Relaxed structures: Fm-3m LaH2(110) on F-43m AlP(110)

2 cells of LaH2(110) on 2 of AlP(110), with [1-12] along [1-1-2]; the film is strained by −3.3% and −3.3% in the plane and +1.5% along its normal. The learned potential PET-MAD placed the film on the substrate, for up to three pairs of terminations. DFT then relaxed up to 6 Å on each side of the interface, with the rest of the substrate held and the rest of the film rigid, and the same atoms of each slab alone.

The interface (20 Al, 24 H, 12 La and 20 P atoms), relaxed in r2SCAN+rVV10:
76
Lattice="3.8633 5.4636 0 -3.8633 5.4636 0 0 0 43.2" pbc="T T F"
P -0.005 1.223 7.159
P -0.005 6.686 7.159
Al -1.936 7.79 7.766
Al 1.927 7.79 7.766
Al -0.001 0.003 9.181
Al -0.001 5.466 9.181
P -1.934 4.099 9.276
P 1.93 4.099 9.276
P 0 1.342 11.174
P 0 6.806 11.174
Al -1.93 8.181 11.213
Al 1.933 8.181 11.213
Al 0 0 13.121
P -1.932 4.098 13.121
P 1.932 4.098 13.121
Al 0 5.464 13.121
P 0 1.366 15.053
Al -1.932 2.732 15.053
Al 1.932 2.732 15.053
P 0 6.83 15.053
Al 0 0 16.984
P -1.932 4.098 16.984
P 1.932 4.098 16.984
Al 0 5.464 16.984
P 0 1.366 18.916
Al -1.932 2.732 18.916
Al 1.932 2.732 18.916
P 0 6.83 18.916
P -1.934 4.104 20.825
P 1.929 4.104 20.825
Al -0.003 5.46 20.859
Al 3.861 5.46 20.859
Al -1.937 8.168 22.716
Al 1.926 8.168 22.716
P -0.006 1.362 22.818
P -0.006 6.825 22.818
P -1.939 4.107 24.559
P 1.924 4.106 24.559
Al -0.007 5.438 24.758
Al -0.008 10.902 24.758
H -1.94 6.761 25.84
H 1.923 6.761 25.84
La -0.009 2.612 26.15
La -0.009 8.075 26.15
H -1.942 2.797 27.843
H 1.921 2.796 27.844
La -1.943 5.388 27.783
La 1.92 5.388 27.783
H -0.011 4.107 28.029
H -0.011 9.57 28.029
H -0.012 1.241 28.063
H -0.011 6.705 28.063
La -0.014 2.683 29.948
H -1.946 4.13 29.925
H 1.917 4.13 29.925
H -1.946 6.673 29.882
H 1.917 6.673 29.882
La -0.015 8.147 29.948
La -1.946 5.415 31.939
La 1.918 5.415 31.939
H -0.02 1.366 31.951
H -0.017 4 31.951
H -0.02 6.83 31.951
H -0.017 9.464 31.951
La -0.017 2.684 34.004
H -1.953 4.082 33.977
H 1.911 4.082 33.977
H -1.95 6.75 33.98
H 1.913 6.75 33.98
La -0.017 8.147 34.004
La -1.944 5.419 35.827
La 1.92 5.419 35.827
H -0.017 1.292 36.057
H -0.014 4.072 36.069
H -0.017 6.755 36.057
H -0.014 9.536 36.069

The strained slab of Fm-3m LaH2(110) alone (24 H and 12 La atoms), relaxed in r2SCAN+rVV10:
36
Lattice="3.8633 5.4636 0 -3.8633 5.4636 0 0 0 24" pbc="T T F"
H -1.957 4.001 6.917
H 1.906 4.001 6.916
H -1.958 6.757 6.914
H 1.906 6.757 6.915
La -0.026 2.648 7.083
La -0.026 8.111 7.083
H -0.027 1.323 8.943
H -0.027 3.971 8.944
La -1.958 5.379 8.931
La 1.905 5.379 8.931
H -0.027 6.787 8.943
H -0.027 9.435 8.943
La -0.025 2.646 10.989
H -1.957 4.072 10.986
H 1.906 4.072 10.986
H -1.957 6.685 10.987
H 1.906 6.684 10.986
La -0.025 8.11 10.989
H -0.027 1.328 13.017
H -0.025 3.963 13.017
La -1.954 5.377 13.005
La 1.91 5.377 13.005
H -0.027 6.792 13.017
H -0.025 9.426 13.017
H -1.961 4.044 15.043
H 1.903 4.044 15.043
H -1.958 6.712 15.046
H 1.905 6.712 15.046
La -0.024 2.646 15.07
La -0.024 8.109 15.07
La -1.951 5.381 16.893
La 1.912 5.381 16.893
H -0.025 1.254 17.123
H -0.022 4.034 17.135
H -0.025 6.718 17.123
H -0.022 9.498 17.135
